Relaxed structures: CsCuTiN2

In CsCuTiN2, every Ti atom was replaced by Zr or Sn. Each began in the structure of CsCuTiN2, and the atoms and the lattice relaxed within its symmetry.

CsCuTiN2 (P-4m2), unstable to distortion according to a learned potential, relaxed in PBEsol (VASP):
{"group": "P-4m2", "cell": {"a": 3.589, "c": 6.723}, "sites": [["Cs", "1a", 0, 0, 0], ["Cu", "1d", 0, 0, 0.5], ["N", "2g", 0, 0.5, 0.6363], ["Ti", "1c", 0.5, 0.5, 0.5]]}

CsCuZrN2 (P-4m2), held on the lattice of CsCuTiN2, relaxed in PBEsol (VASP):
{"group": "P-4m2", "cell": {"a": 3.589, "c": 6.723}, "sites": [["Cs", "1a", 0, 0, 0], ["Cu", "1d", 0, 0, 0.5], ["N", "2g", 0, 0.5, 0.6566], ["Zr", "1c", 0.5, 0.5, 0.5]]}
